Relaxed structures from a DFT study of an adlayer of NO on Cu(111)

They can include metastable forms and reference structures, such as a clean host or a free molecule. Learned potentials proposed many of the starting structures, and made any amorphous part.

A slab (Cu64N12O12), relaxed in rev-vdW-DF2 with the first 32 atoms held:
88
Lattice="10.2041 0 0 -5.102 8.837 0 0 0 22.5" pbc="T T F"
Cu 1.276 0.736 6
Cu 3.826 0.736 6
Cu 6.378 0.736 6
Cu 8.929 0.736 6
Cu 0 2.946 6
Cu 2.551 2.946 6
Cu 5.102 2.946 6
Cu 7.653 2.946 6
Cu -1.276 5.155 6
Cu 1.275 5.155 6
Cu 3.826 5.155 6
Cu 6.378 5.155 6
Cu -2.551 7.364 6
Cu 0 7.364 6
Cu 2.551 7.364 6
Cu 5.102 7.364 6
Cu 0 0 8.083
Cu 2.551 0 8.083
Cu 5.102 0 8.083
Cu 7.653 0 8.083
Cu -1.276 2.209 8.083
Cu 1.275 2.209 8.083
Cu 3.826 2.209 8.083
Cu 6.378 2.209 8.083
Cu -2.551 4.418 8.083
Cu 0 4.418 8.083
Cu 2.551 4.418 8.083
Cu 5.102 4.418 8.083
Cu -3.827 6.628 8.083
Cu -1.276 6.628 8.083
Cu 1.276 6.628 8.083
Cu 3.826 6.628 8.083
Cu 2.546 1.455 10.126
Cu 1.245 3.7 10.134
Cu 3.84 3.696 10.126
Cu -0.014 1.48 10.161
Cu 5.104 1.472 10.167
Cu 7.639 1.478 10.173
Cu -1.284 3.688 10.187
Cu 6.379 3.694 10.181
Cu -2.561 5.897 10.211
Cu -0.009 5.896 10.187
Cu 2.538 5.901 10.161
Cu 5.104 5.886 10.157
Cu -3.821 8.102 10.157
Cu -1.285 8.094 10.181
Cu 1.264 8.11 10.173
Cu 3.801 8.116 10.168
Cu 2.544 2.95 12.056
Cu 1.26 0.735 12.234
Cu 3.818 0.734 12.237
Cu 5.101 2.955 12.237
Cu 3.821 5.169 12.234
Cu 5.042 7.399 12.165
Cu 6.362 0.746 12.312
Cu 8.933 0.693 12.295
Cu -0.005 2.927 12.269
Cu 7.648 2.937 12.254
Cu -1.262 5.147 12.321
Cu 1.289 5.17 12.269
Cu 6.353 5.193 12.332
Cu -2.596 7.367 12.331
Cu 0.005 7.373 12.254
Cu 2.592 7.383 12.296
N 2.538 0.187 13.664
N 0.103 1.469 13.672
N 7.692 1.523 13.674
N 4.953 1.559 13.651
N 0.177 4.317 13.668
N 4.933 4.337 13.663
N 7.619 4.338 13.66
N 2.607 5.805 13.672
N -1.223 6.698 13.66
N 6.084 6.797 13.695
N 1.252 8.043 13.674
N 2.504 2.972 13.884
O 4.978 1.545 14.844
O 2.541 0.178 14.858
O 0.138 1.486 14.867
O 7.637 1.553 14.866
O 0.158 4.328 14.864
O 4.943 4.339 14.857
O 7.613 4.353 14.854
O 2.609 5.766 14.867
O -1.239 6.696 14.854
O 6.18 6.742 14.879
O 1.198 8.075 14.866
O 2.448 3.004 15.036

A slab (Cu64N13O13), relaxed in rev-vdW-DF2 with the first 32 atoms held:
90
Lattice="10.2041 0 0 -5.102 8.837 0 0 0 22.5" pbc="T T F"
Cu 1.276 0.736 6
Cu 3.826 0.736 6
Cu 6.378 0.736 6
Cu 8.929 0.736 6
Cu 0 2.946 6
Cu 2.551 2.946 6
Cu 5.102 2.946 6
Cu 7.653 2.946 6
Cu -1.276 5.155 6
Cu 1.275 5.155 6
Cu 3.826 5.155 6
Cu 6.378 5.155 6
Cu -2.551 7.364 6
Cu 0 7.364 6
Cu 2.551 7.364 6
Cu 5.102 7.364 6
Cu 0 0 8.083
Cu 2.551 0 8.083
Cu 5.102 0 8.083
Cu 7.653 0 8.083
Cu -1.276 2.209 8.083
Cu 1.275 2.209 8.083
Cu 3.826 2.209 8.083
Cu 6.378 2.209 8.083
Cu -2.551 4.418 8.083
Cu 0 4.418 8.083
Cu 2.551 4.418 8.083
Cu 5.102 4.418 8.083
Cu -3.827 6.628 8.083
Cu -1.276 6.628 8.083
Cu 1.276 6.628 8.083
Cu 3.826 6.628 8.083
Cu -1.28 3.685 10.136
Cu -0.012 1.466 10.155
Cu 2.547 1.476 10.152
Cu 5.087 1.478 10.152
Cu 7.652 1.471 10.155
Cu 1.276 3.696 10.156
Cu 3.819 3.696 10.17
Cu 6.367 3.696 10.162
Cu -2.568 5.894 10.161
Cu 0.001 5.894 10.154
Cu 2.55 5.903 10.198
Cu 5.09 5.899 10.2
Cu -3.842 8.101 10.17
Cu -1.287 8.111 10.152
Cu 1.272 8.103 10.168
Cu 3.816 8.096 10.198
Cu 1.273 0.749 12.232
Cu 6.359 0.751 12.217
Cu -0.002 2.948 12.178
Cu 2.539 2.944 12.232
Cu 5.097 2.95 12.225
Cu 7.642 2.94 12.184
Cu -1.275 5.169 12.183
Cu -2.556 7.368 12.225
Cu -0.021 7.374 12.217
Cu 3.816 0.743 12.283
Cu 8.922 0.804 12.282
Cu 1.214 5.129 12.283
Cu 3.818 5.14 12.31
Cu 6.423 5.13 12.299
Cu 2.519 7.385 12.313
Cu 5.112 7.381 12.309
N 2.461 1.526 13.634
N 5.181 1.532 13.624
N -1.286 8.004 13.624
N 0.042 0.168 13.668
N 7.587 0.181 13.656
N 2.43 4.302 13.668
N 5.2 4.29 13.672
N -3.666 6.609 13.674
N 1.089 6.598 13.655
N 3.821 6.634 13.674
N -0.101 3.007 14.104
N -1.387 4.876 14.149
N 7.843 3.184 14.151
O 7.552 0.141 14.848
O 2.504 1.501 14.826
O 5.156 1.51 14.817
O 1.105 6.648 14.847
O -1.279 8.037 14.817
O 0.069 0.127 14.86
O 2.478 4.299 14.86
O 5.128 4.28 14.863
O 3.815 6.636 14.865
O -3.693 6.676 14.864
O 0.258 2.804 15.191
O 7.472 2.894 15.224
O -1.319 5.342 15.223

A slab (Cu64N13O13), relaxed in rev-vdW-DF2 with the first 32 atoms held:
90
Lattice="10.2041 0 0 -5.102 8.837 0 0 0 22.5" pbc="T T F"
Cu 1.276 0.736 6
Cu 3.826 0.736 6
Cu 6.378 0.736 6
Cu 8.929 0.736 6
Cu 0 2.946 6
Cu 2.551 2.946 6
Cu 5.102 2.946 6
Cu 7.653 2.946 6
Cu -1.276 5.155 6
Cu 1.275 5.155 6
Cu 3.826 5.155 6
Cu 6.378 5.155 6
Cu -2.551 7.364 6
Cu 0 7.364 6
Cu 2.551 7.364 6
Cu 5.102 7.364 6
Cu 0 0 8.083
Cu 2.551 0 8.083
Cu 5.102 0 8.083
Cu 7.653 0 8.083
Cu -1.276 2.209 8.083
Cu 1.275 2.209 8.083
Cu 3.826 2.209 8.083
Cu 6.378 2.209 8.083
Cu -2.551 4.418 8.083
Cu 0 4.418 8.083
Cu 2.551 4.418 8.083
Cu 5.102 4.418 8.083
Cu -3.827 6.628 8.083
Cu -1.276 6.628 8.083
Cu 1.276 6.628 8.083
Cu 3.826 6.628 8.083
Cu 2.545 1.454 10.124
Cu 1.252 3.696 10.124
Cu 3.84 3.697 10.124
Cu -0.02 1.473 10.169
Cu 5.106 1.471 10.171
Cu 7.645 1.47 10.176
Cu -1.284 3.693 10.174
Cu 6.374 3.693 10.172
Cu -2.558 5.896 10.204
Cu -0.013 5.894 10.174
Cu 2.542 5.909 10.169
Cu 5.101 5.898 10.172
Cu -3.833 8.099 10.172
Cu -1.287 8.099 10.172
Cu 1.274 8.11 10.176
Cu 3.809 8.111 10.178
Cu 2.546 2.949 12.054
Cu 1.27 0.739 12.236
Cu 3.821 0.737 12.241
Cu -0.008 2.949 12.239
Cu 7.647 2.947 12.226
Cu 5.099 2.951 12.241
Cu 1.27 5.161 12.239
Cu 3.823 5.159 12.236
Cu -0.004 7.37 12.226
Cu 5.095 7.369 12.23
Cu 6.36 0.747 12.322
Cu 8.926 0.748 12.311
Cu 6.367 5.149 12.315
Cu -1.268 5.151 12.325
Cu -2.551 7.377 12.316
Cu 2.541 7.362 12.311
N 2.542 0.196 13.677
N 0.168 1.568 13.68
N 4.904 1.588 13.685
N 7.64 1.573 13.681
N 0.189 4.309 13.68
N 4.927 4.329 13.677
N 7.661 4.317 13.678
N 2.552 5.698 13.68
N -1.183 6.671 13.678
N 6.294 6.676 13.671
N 1.182 8.063 13.681
N 3.9 8.057 13.674
N 2.545 2.949 13.888
O 2.546 0.179 14.87
O 0.153 1.566 14.872
O 4.927 1.574 14.876
O 7.65 1.553 14.872
O 0.163 4.324 14.873
O 4.945 4.333 14.87
O 7.649 4.342 14.869
O 2.547 5.712 14.872
O -1.211 6.668 14.869
O 6.312 6.666 14.863
O 1.204 8.065 14.872
O 3.884 8.066 14.866
O 2.545 2.948 15.043

A slab (Cu64N13O13), relaxed in rev-vdW-DF2 with the first 32 atoms held:
90
Lattice="10.2041 0 0 -5.102 8.837 0 0 0 22.5" pbc="T T F"
Cu 1.276 0.736 6
Cu 3.826 0.736 6
Cu 6.378 0.736 6
Cu 8.929 0.736 6
Cu 0 2.946 6
Cu 2.551 2.946 6
Cu 5.102 2.946 6
Cu 7.653 2.946 6
Cu -1.276 5.155 6
Cu 1.275 5.155 6
Cu 3.826 5.155 6
Cu 6.378 5.155 6
Cu -2.551 7.364 6
Cu 0 7.364 6
Cu 2.551 7.364 6
Cu 5.102 7.364 6
Cu 0 0 8.083
Cu 2.551 0 8.083
Cu 5.102 0 8.083
Cu 7.653 0 8.083
Cu -1.276 2.209 8.083
Cu 1.275 2.209 8.083
Cu 3.826 2.209 8.083
Cu 6.378 2.209 8.083
Cu -2.551 4.418 8.083
Cu 0 4.418 8.083
Cu 2.551 4.418 8.083
Cu 5.102 4.418 8.083
Cu -3.827 6.628 8.083
Cu -1.276 6.628 8.083
Cu 1.276 6.628 8.083
Cu 3.826 6.628 8.083
Cu -1.281 3.685 10.143
Cu -0.008 1.475 10.165
Cu 2.557 1.47 10.157
Cu 5.081 1.472 10.157
Cu 7.65 1.478 10.162
Cu 1.269 3.688 10.165
Cu 3.82 3.691 10.166
Cu 6.371 3.691 10.164
Cu -2.562 5.893 10.164
Cu -0.006 5.891 10.162
Cu 2.545 5.898 10.185
Cu 5.093 5.897 10.188
Cu -3.837 8.102 10.166
Cu -1.285 8.119 10.157
Cu 1.271 8.103 10.162
Cu 3.818 8.103 10.185
Cu 1.288 0.753 12.229
Cu 6.357 0.753 12.214
Cu 0.018 2.936 12.229
Cu 2.543 2.927 12.229
Cu 5.101 2.933 12.222
Cu 7.627 2.935 12.226
Cu -1.281 5.183 12.226
Cu -2.541 7.371 12.222
Cu -0.024 7.374 12.214
Cu 8.922 0.721 12.273
Cu 1.285 5.168 12.273
Cu 3.822 5.151 12.286
Cu 6.358 5.166 12.277
Cu 2.545 7.368 12.286
Cu 5.104 7.369 12.286
Cu 3.823 0.739 12.355
N 0.13 0.086 13.674
N 7.507 0.094 13.67
N 2.454 1.528 13.663
N 5.199 1.528 13.658
N -1.268 2.234 13.656
N 2.54 4.263 13.674
N 5.122 4.255 13.683
N -2.521 4.399 13.659
N -0.02 4.403 13.656
N 3.838 6.621 13.706
N -3.674 6.691 13.683
N 1.122 6.708 13.67
N -1.275 7.989 13.658
O 8.925 2.208 14.845
O -2.547 4.413 14.848
O -0.002 4.425 14.845
O 0.108 0.094 14.862
O 7.521 0.109 14.857
O 2.467 1.521 14.857
O 5.199 1.52 14.852
O 2.522 4.277 14.862
O 5.132 4.268 14.87
O 3.839 6.621 14.892
O -3.68 6.675 14.87
O 1.116 6.689 14.857
O -1.268 7.993 14.852

A slab (Cu64N14O14), relaxed in rev-vdW-DF2 with the first 32 atoms held:
92
Lattice="10.2041 0 0 -5.102 8.837 0 0 0 22.5" pbc="T T F"
Cu 1.276 0.736 6
Cu 3.826 0.736 6
Cu 6.378 0.736 6
Cu 8.929 0.736 6
Cu 0 2.946 6
Cu 2.551 2.946 6
Cu 5.102 2.946 6
Cu 7.653 2.946 6
Cu -1.276 5.155 6
Cu 1.275 5.155 6
Cu 3.826 5.155 6
Cu 6.378 5.155 6
Cu -2.551 7.364 6
Cu 0 7.364 6
Cu 2.551 7.364 6
Cu 5.102 7.364 6
Cu 0 0 8.083
Cu 2.551 0 8.083
Cu 5.102 0 8.083
Cu 7.653 0 8.083
Cu -1.276 2.209 8.083
Cu 1.275 2.209 8.083
Cu 3.826 2.209 8.083
Cu 6.378 2.209 8.083
Cu -2.551 4.418 8.083
Cu 0 4.418 8.083
Cu 2.551 4.418 8.083
Cu 5.102 4.418 8.083
Cu -3.827 6.628 8.083
Cu -1.276 6.628 8.083
Cu 1.276 6.628 8.083
Cu 3.826 6.628 8.083
Cu 5.098 1.475 10.135
Cu -0.004 1.48 10.181
Cu 2.547 1.47 10.156
Cu 7.651 1.474 10.157
Cu -1.271 3.689 10.175
Cu 1.264 3.689 10.175
Cu 3.826 3.687 10.156
Cu 6.372 3.688 10.158
Cu -2.552 5.892 10.18
Cu -0.004 5.884 10.175
Cu 2.543 5.891 10.181
Cu 5.098 5.89 10.165
Cu -3.827 8.104 10.165
Cu -1.283 8.102 10.158
Cu 1.274 8.102 10.157
Cu 3.817 8.106 10.167
Cu 3.852 0.749 12.235
Cu 6.349 0.752 12.229
Cu 2.599 2.918 12.201
Cu 5.104 2.917 12.235
Cu 7.609 2.917 12.202
Cu 0.002 7.416 12.202
Cu 5.105 7.362 12.218
Cu 1.284 0.721 12.263
Cu 8.919 0.72 12.262
Cu -0.002 2.921 12.288
Cu -1.294 5.165 12.293
Cu 1.295 5.168 12.288
Cu 3.844 5.155 12.263
Cu 6.363 5.154 12.259
Cu -2.558 7.377 12.259
Cu 2.561 7.38 12.262
N 0.004 0.004 13.707
N 2.745 0.096 13.707
N 7.447 0.119 13.708
N 5.095 1.477 13.651
N 1.38 2.21 13.703
N 8.854 2.205 13.711
N 5.115 4.202 13.707
N 2.602 4.328 13.703
N 7.626 4.321 13.709
N 0.013 4.411 13.693
N -3.802 6.613 13.711
N 3.825 6.622 13.707
N -1.205 6.699 13.708
N 1.242 6.695 13.711
O 5.094 1.477 14.847
O 0.004 0.01 14.889
O 2.739 0.099 14.892
O 7.454 0.115 14.893
O 1.33 2.2 14.887
O 8.902 2.195 14.895
O 5.109 4.206 14.892
O 0.009 4.414 14.878
O 2.585 4.377 14.887
O 7.64 4.373 14.892
O -3.799 6.611 14.894
O 3.819 6.62 14.889
O -1.244 6.66 14.892
O 1.274 6.659 14.894

A slab (Cu64N14O14), relaxed in rev-vdW-DF2 with the first 32 atoms held:
92
Lattice="10.2041 0 0 -5.102 8.837 0 0 0 22.5" pbc="T T F"
Cu 1.276 0.736 6
Cu 3.826 0.736 6
Cu 6.378 0.736 6
Cu 8.929 0.736 6
Cu 0 2.946 6
Cu 2.551 2.946 6
Cu 5.102 2.946 6
Cu 7.653 2.946 6
Cu -1.276 5.155 6
Cu 1.275 5.155 6
Cu 3.826 5.155 6
Cu 6.378 5.155 6
Cu -2.551 7.364 6
Cu 0 7.364 6
Cu 2.551 7.364 6
Cu 5.102 7.364 6
Cu 0 0 8.083
Cu 2.551 0 8.083
Cu 5.102 0 8.083
Cu 7.653 0 8.083
Cu -1.276 2.209 8.083
Cu 1.275 2.209 8.083
Cu 3.826 2.209 8.083
Cu 6.378 2.209 8.083
Cu -2.551 4.418 8.083
Cu 0 4.418 8.083
Cu 2.551 4.418 8.083
Cu 5.102 4.418 8.083
Cu -3.827 6.628 8.083
Cu -1.276 6.628 8.083
Cu 1.276 6.628 8.083
Cu 3.826 6.628 8.083
Cu 7.647 1.479 10.149
Cu 1.268 8.103 10.149
Cu 3.825 8.102 10.149
Cu -0.001 1.478 10.168
Cu 2.546 1.474 10.168
Cu 5.091 1.48 10.171
Cu -1.276 3.693 10.164
Cu 1.268 3.687 10.165
Cu 3.823 3.686 10.168
Cu 6.367 3.692 10.166
Cu -2.555 5.894 10.199
Cu -0.009 5.887 10.164
Cu 2.546 5.891 10.168
Cu 5.103 5.884 10.166
Cu -3.819 8.104 10.166
Cu -1.289 8.105 10.165
Cu 6.402 0.723 12.239
Cu 8.903 0.726 12.241
Cu 2.546 2.95 12.22
Cu 7.649 2.901 12.201
Cu 0.038 7.391 12.201
Cu 2.548 7.393 12.241
Cu 5.058 7.39 12.199
Cu 1.264 0.753 12.265
Cu 3.832 0.753 12.261
Cu 0.005 2.936 12.261
Cu 5.091 2.934 12.262
Cu -1.259 5.146 12.299
Cu 6.355 5.146 12.293
Cu 1.287 5.157 12.261
Cu 3.807 5.159 12.265
Cu -2.553 7.39 12.293
N 2.56 8.833 13.65
N -0.195 1.382 13.718
N 5.307 1.357 13.721
N 2.547 1.468 13.717
N -1.346 3.615 13.719
N 6.411 3.618 13.722
N 1.25 3.699 13.722
N 3.83 3.691 13.717
N -2.567 5.903 13.71
N 0.025 5.989 13.719
N 5.047 5.984 13.718
N 2.534 6.109 13.719
N -3.933 8.104 13.718
N -1.202 8.107 13.722
O 2.56 8.834 14.847
O -0.193 1.376 14.903
O 5.303 1.359 14.905
O 2.546 1.462 14.899
O -1.308 3.653 14.902
O 1.246 3.701 14.904
O 3.835 3.695 14.9
O 6.38 3.653 14.905
O -2.56 5.899 14.894
O 0.011 5.938 14.902
O 5.063 5.935 14.901
O 2.539 6.11 14.903
O -3.882 8.115 14.901
O -1.248 8.117 14.904

A slab (Cu64N14O14), relaxed in rev-vdW-DF2 with the first 32 atoms held:
92
Lattice="10.2041 0 0 -5.102 8.837 0 0 0 22.5" pbc="T T F"
Cu 1.276 0.736 6
Cu 3.826 0.736 6
Cu 6.378 0.736 6
Cu 8.929 0.736 6
Cu 0 2.946 6
Cu 2.551 2.946 6
Cu 5.102 2.946 6
Cu 7.653 2.946 6
Cu -1.276 5.155 6
Cu 1.275 5.155 6
Cu 3.826 5.155 6
Cu 6.378 5.155 6
Cu -2.551 7.364 6
Cu 0 7.364 6
Cu 2.551 7.364 6
Cu 5.102 7.364 6
Cu 0 0 8.083
Cu 2.551 0 8.083
Cu 5.102 0 8.083
Cu 7.653 0 8.083
Cu -1.276 2.209 8.083
Cu 1.275 2.209 8.083
Cu 3.826 2.209 8.083
Cu 6.378 2.209 8.083
Cu -2.551 4.418 8.083
Cu 0 4.418 8.083
Cu 2.551 4.418 8.083
Cu 5.102 4.418 8.083
Cu -3.827 6.628 8.083
Cu -1.276 6.628 8.083
Cu 1.276 6.628 8.083
Cu 3.826 6.628 8.083
Cu 5.101 1.473 10.146
Cu 0 1.471 10.167
Cu 2.541 1.472 10.151
Cu 7.655 1.482 10.163
Cu -1.282 3.684 10.168
Cu 1.268 3.686 10.151
Cu 3.822 3.692 10.151
Cu 6.381 3.691 10.168
Cu -2.561 5.897 10.184
Cu -0.005 5.897 10.169
Cu 2.553 5.893 10.167
Cu 5.101 5.89 10.176
Cu -3.826 8.103 10.176
Cu -1.282 8.093 10.168
Cu 1.269 8.094 10.163
Cu 3.818 8.105 10.174
Cu 6.382 0.734 12.21
Cu 3.83 0.796 12.214
Cu 2.6 2.917 12.212
Cu 5.052 2.913 12.214
Cu 0.025 2.993 12.245
Cu -1.225 5.126 12.241
Cu 1.247 5.109 12.245
Cu 5.1 7.365 12.234
Cu 1.28 0.763 12.254
Cu 8.93 0.765 12.258
Cu 7.619 2.932 12.264
Cu 3.806 5.138 12.254
Cu 6.37 5.128 12.293
Cu 2.527 7.348 12.258
Cu -2.532 7.385 12.293
Cu -0.005 7.4 12.264
N 0.022 0.016 13.695
N 7.644 0.005 13.687
N 2.634 0.1 13.718
N 5.044 0.061 13.718
N 6.296 2.229 13.718
N -1.175 2.302 13.707
N 1.309 2.303 13.725
N 2.487 4.343 13.725
N 5.057 4.296 13.718
N -2.456 4.429 13.717
N -1.237 6.54 13.717
N 1.245 6.495 13.707
N -3.813 6.62 13.702
N 3.824 6.601 13.695
O 0.013 0.014 14.877
O 5.08 0.027 14.899
O 7.652 0 14.87
O 2.591 0.076 14.901
O 6.343 2.215 14.899
O -1.204 2.262 14.891
O 1.293 2.252 14.908
O 5.056 4.345 14.901
O -2.501 4.419 14.9
O 2.523 4.383 14.908
O 1.265 6.539 14.891
O -3.82 6.624 14.886
O -1.252 6.584 14.9
O 3.821 6.609 14.877

A slab (Cu64N14O14), relaxed in rev-vdW-DF2 with the first 32 atoms held:
92
Lattice="10.2041 0 0 -5.102 8.837 0 0 0 22.5" pbc="T T F"
Cu 1.276 0.736 6
Cu 3.826 0.736 6
Cu 6.378 0.736 6
Cu 8.929 0.736 6
Cu 0 2.946 6
Cu 2.551 2.946 6
Cu 5.102 2.946 6
Cu 7.653 2.946 6
Cu -1.276 5.155 6
Cu 1.275 5.155 6
Cu 3.826 5.155 6
Cu 6.378 5.155 6
Cu -2.551 7.364 6
Cu 0 7.364 6
Cu 2.551 7.364 6
Cu 5.102 7.364 6
Cu 0 0 8.083
Cu 2.551 0 8.083
Cu 5.102 0 8.083
Cu 7.653 0 8.083
Cu -1.276 2.209 8.083
Cu 1.275 2.209 8.083
Cu 3.826 2.209 8.083
Cu 6.378 2.209 8.083
Cu -2.551 4.418 8.083
Cu 0 4.418 8.083
Cu 2.551 4.418 8.083
Cu 5.102 4.418 8.083
Cu -3.827 6.628 8.083
Cu -1.276 6.628 8.083
Cu 1.276 6.628 8.083
Cu 3.826 6.628 8.083
Cu -0.006 1.463 10.168
Cu 2.545 1.468 10.153
Cu 5.099 1.474 10.17
Cu 7.658 1.475 10.173
Cu -1.287 3.683 10.154
Cu 1.271 3.685 10.151
Cu 3.827 3.689 10.153
Cu 6.38 3.684 10.17
Cu -2.563 5.898 10.166
Cu -0.007 5.9 10.154
Cu 2.556 5.901 10.168
Cu 5.098 5.888 10.171
Cu -3.826 8.105 10.171
Cu -1.276 8.097 10.17
Cu 1.276 8.095 10.173
Cu 3.816 8.107 10.183
Cu 3.851 0.779 12.248
Cu 6.331 0.762 12.242
Cu 5.076 2.902 12.248
Cu 0.044 2.975 12.218
Cu 2.503 2.973 12.215
Cu 1.271 5.101 12.218
Cu -1.276 5.154 12.214
Cu 5.104 7.362 12.233
Cu 1.293 0.753 12.257
Cu 8.934 0.759 12.297
Cu 7.679 2.955 12.267
Cu 3.82 5.131 12.257
Cu 6.377 5.13 12.262
Cu 0.004 7.336 12.268
Cu 2.534 7.347 12.297
Cu -2.531 7.376 12.262
N 2.614 1.547 13.737
N 7.562 1.459 13.732
N 0.045 1.59 13.732
N 3.793 3.589 13.737
N 6.277 3.589 13.718
N -1.195 3.657 13.73
N 0.061 5.832 13.731
N 2.471 5.792 13.732
N -2.539 5.883 13.699
N 5.081 5.873 13.71
N -3.822 8.127 13.71
N 3.816 8.105 13.718
N -1.246 8.232 13.718
N 1.241 8.184 13.732
O 0.045 1.542 14.915
O 2.58 1.507 14.919
O 7.606 1.471 14.915
O 3.81 3.638 14.92
O 6.306 3.628 14.902
O -1.243 3.672 14.911
O 2.513 5.816 14.915
O -2.548 5.889 14.882
O 0.024 5.866 14.911
O 5.09 5.873 14.892
O -3.818 8.118 14.892
O 1.253 8.141 14.915
O 3.822 8.102 14.901
O -1.266 8.187 14.902

A slab (Cu64N16O16), relaxed in rev-vdW-DF2 with the first 32 atoms held:
96
Lattice="10.2041 0 0 -5.102 8.837 0 0 0 22.5" pbc="T T F"
Cu 1.276 0.736 6
Cu 3.826 0.736 6
Cu 6.378 0.736 6
Cu 8.929 0.736 6
Cu 0 2.946 6
Cu 2.551 2.946 6
Cu 5.102 2.946 6
Cu 7.653 2.946 6
Cu -1.276 5.155 6
Cu 1.275 5.155 6
Cu 3.826 5.155 6
Cu 6.378 5.155 6
Cu -2.551 7.364 6
Cu 0 7.364 6
Cu 2.551 7.364 6
Cu 5.102 7.364 6
Cu 0 0 8.083
Cu 2.551 0 8.083
Cu 5.102 0 8.083
Cu 7.653 0 8.083
Cu -1.276 2.209 8.083
Cu 1.275 2.209 8.083
Cu 3.826 2.209 8.083
Cu 6.378 2.209 8.083
Cu -2.551 4.418 8.083
Cu 0 4.418 8.083
Cu 2.551 4.418 8.083
Cu 5.102 4.418 8.083
Cu -3.827 6.628 8.083
Cu -1.276 6.628 8.083
Cu 1.276 6.628 8.083
Cu 3.826 6.628 8.083
Cu 0 1.474 10.163
Cu 2.551 1.474 10.162
Cu 5.103 1.474 10.162
Cu 7.654 1.474 10.164
Cu -1.276 3.683 10.163
Cu 1.275 3.683 10.163
Cu 3.826 3.683 10.162
Cu 6.378 3.683 10.162
Cu -2.551 5.893 10.163
Cu 0 5.892 10.163
Cu 2.551 5.892 10.163
Cu 5.102 5.893 10.163
Cu -3.826 8.102 10.163
Cu -1.275 8.101 10.163
Cu 1.276 8.101 10.163
Cu 3.827 8.102 10.163
Cu 1.282 0.735 12.236
Cu 3.833 0.735 12.236
Cu 6.383 0.734 12.237
Cu 8.936 0.735 12.238
Cu 0.005 2.943 12.238
Cu 2.557 2.943 12.236
Cu 5.109 2.943 12.236
Cu 7.658 2.945 12.236
Cu -1.268 5.153 12.236
Cu 1.282 5.152 12.236
Cu 3.833 5.153 12.236
Cu 6.384 5.153 12.236
Cu -2.544 7.362 12.236
Cu 0.007 7.362 12.237
Cu 2.558 7.362 12.237
Cu 5.109 7.362 12.237
N -1.256 2.199 13.771
N 1.295 2.2 13.767
N 3.848 2.2 13.767
N 6.4 2.198 13.766
N -2.529 4.41 13.766
N 0.022 4.408 13.768
N 2.573 4.408 13.767
N 5.124 4.408 13.767
N -3.805 6.618 13.768
N -1.254 6.618 13.768
N 1.297 6.617 13.767
N 3.848 6.617 13.767
N -5.08 8.827 13.767
N -2.529 8.827 13.767
N 0.021 8.826 13.767
N 2.573 8.827 13.768
O -1.256 2.2 14.949
O 1.294 2.2 14.945
O 3.846 2.2 14.945
O 6.396 2.201 14.944
O -2.532 4.411 14.945
O 0.019 4.41 14.946
O 2.571 4.409 14.945
O 5.122 4.409 14.945
O -3.807 6.619 14.946
O -1.257 6.619 14.946
O 1.295 6.619 14.945
O 3.846 6.619 14.945
O -5.083 8.828 14.946
O -2.531 8.829 14.945
O 0.019 8.828 14.945
O 2.57 8.828 14.947

A slab (Cu64N16O16), relaxed in rev-vdW-DF2 with the first 32 atoms held:
96
Lattice="10.2041 0 0 -5.102 8.837 0 0 0 22.5" pbc="T T F"
Cu 1.276 0.736 6
Cu 3.826 0.736 6
Cu 6.378 0.736 6
Cu 8.929 0.736 6
Cu 0 2.946 6
Cu 2.551 2.946 6
Cu 5.102 2.946 6
Cu 7.653 2.946 6
Cu -1.276 5.155 6
Cu 1.275 5.155 6
Cu 3.826 5.155 6
Cu 6.378 5.155 6
Cu -2.551 7.364 6
Cu 0 7.364 6
Cu 2.551 7.364 6
Cu 5.102 7.364 6
Cu 0 0 8.083
Cu 2.551 0 8.083
Cu 5.102 0 8.083
Cu 7.653 0 8.083
Cu -1.276 2.209 8.083
Cu 1.275 2.209 8.083
Cu 3.826 2.209 8.083
Cu 6.378 2.209 8.083
Cu -2.551 4.418 8.083
Cu 0 4.418 8.083
Cu 2.551 4.418 8.083
Cu 5.102 4.418 8.083
Cu -3.827 6.628 8.083
Cu -1.276 6.628 8.083
Cu 1.276 6.628 8.083
Cu 3.826 6.628 8.083
Cu -0.006 1.476 10.176
Cu 2.545 1.477 10.165
Cu 5.096 1.476 10.176
Cu 7.646 1.477 10.165
Cu -1.282 3.686 10.165
Cu 1.271 3.685 10.153
Cu 3.82 3.686 10.165
Cu 6.372 3.685 10.153
Cu -2.557 5.895 10.176
Cu -0.007 5.896 10.165
Cu 2.545 5.895 10.176
Cu 5.095 5.896 10.165
Cu -3.833 8.104 10.165
Cu -1.28 8.104 10.153
Cu 1.268 8.104 10.165
Cu 3.821 8.104 10.153
Cu 1.287 0.73 12.22
Cu 3.809 0.717 12.211
Cu 6.389 0.73 12.22
Cu 8.911 0.718 12.211
Cu 0.008 2.97 12.211
Cu 2.538 2.953 12.213
Cu 5.11 2.971 12.211
Cu 7.64 2.953 12.213
Cu -1.264 5.148 12.22
Cu 1.258 5.136 12.211
Cu 3.838 5.149 12.22
Cu 6.36 5.136 12.211
Cu -2.543 7.389 12.211
Cu -0.013 7.372 12.213
Cu 2.559 7.389 12.211
Cu 5.089 7.372 12.213
N 1.173 0.797 14.161
N 6.274 0.795 14.161
N 3.929 0.897 14.17
N 9.03 0.897 14.17
N -0.088 2.777 14.17
N 5.014 2.777 14.17
N 2.625 2.904 14.157
N 7.727 2.902 14.156
N -1.379 5.215 14.161
N 3.723 5.213 14.161
N 1.378 5.315 14.17
N 6.479 5.315 14.169
N -2.638 7.196 14.169
N 2.462 7.196 14.17
N 0.074 7.322 14.157
N 5.175 7.321 14.156
O 1.277 0.736 15.318
O 3.824 0.742 15.323
O 6.378 0.736 15.319
O 8.926 0.743 15.322
O -0.006 2.946 15.322
O 5.096 2.945 15.323
O 7.646 2.95 15.315
O 2.544 2.95 15.316
O -1.274 5.155 15.318
O 1.273 5.161 15.323
O 3.828 5.154 15.319
O 6.375 5.161 15.322
O -2.558 7.364 15.322
O -0.007 7.369 15.316
O 2.544 7.364 15.323
O 5.095 7.368 15.315
